Relaxed crystal structures

Ni7Pd3 (C2/m), relaxed in r2SCAN:
{"group": "C2/m", "cell": {"a": 13.107, "b": 3.643, "c": 5.135, "beta": 101.85}, "sites": [["Ni", "2a", 0, 0, 0], ["Ni", "4i", 0.1998, 0, 0.5975], ["Ni", "4i", 0.3995, 0, 0.6951], ["Ni", "4i", 0.403, 0, 0.1975], ["Pd", "2c", 0, 0, 0.5], ["Pd", "4i", 0.1962, 0, 0.1059]]}

Cr4Al (R-3m), relaxed in r2SCAN:
{"group": "R-3m", "cell": {"a": 4.213, "c": 12.889}, "sites": [["Al", "3a", 0, 0, 0], ["Cr", "6c", 0, 0, 0.2052], ["Cr", "6c", 0, 0, 0.4033]]}

Fe5Pd7 (C2/m), relaxed in r2SCAN:
{"group": "C2/m", "cell": {"a": 13.51, "b": 2.786, "c": 9.222, "beta": 104.72}, "sites": [["Fe", "2a", 0, 0, 0], ["Fe", "4i", 0.1752, 0, 0.5181], ["Fe", "4i", 0.2587, 0, 0.2459], ["Pd", "2d", 0, 0.5, 0.5], ["Pd", "4i", 0.0801, 0, 0.7553], ["Pd", "4i", 0.3357, 0, 0.9889], ["Pd", "4i", 0.3971, 0, 0.7285]]}

Fe5Pd7 (P4/mmm), relaxed in r2SCAN:
{"group": "P4/mmm", "cell": {"a": 3.839, "c": 11.342}, "sites": [["Fe", "1a", 0, 0, 0], ["Pd", "1c", 0.5, 0.5, 0], ["Pd", "4i", 0, 0.5, 0.1735], ["Fe", "2g", 0, 0, 0.3359], ["Fe", "2h", 0.5, 0.5, 0.3357], ["Pd", "2e", 0, 0.5, 0.5]]}

FeNi4 (P4/mmm), relaxed in r2SCAN:
{"group": "P4/mmm", "cell": {"a": 3.509, "c": 17.501}, "sites": [["Ni", "1a", 0, 0, 0], ["Ni", "1c", 0.5, 0.5, 0], ["Ni", "4i", 0, 0.5, 0.0991], ["Fe", "2g", 0, 0, 0.1977], ["Ni", "2h", 0.5, 0.5, 0.199], ["Ni", "4i", 0, 0.5, 0.2991], ["Fe", "2g", 0, 0, 0.3994], ["Ni", "2h", 0.5, 0.5, 0.3996], ["Ni", "2e", 0, 0.5, 0.5]]}
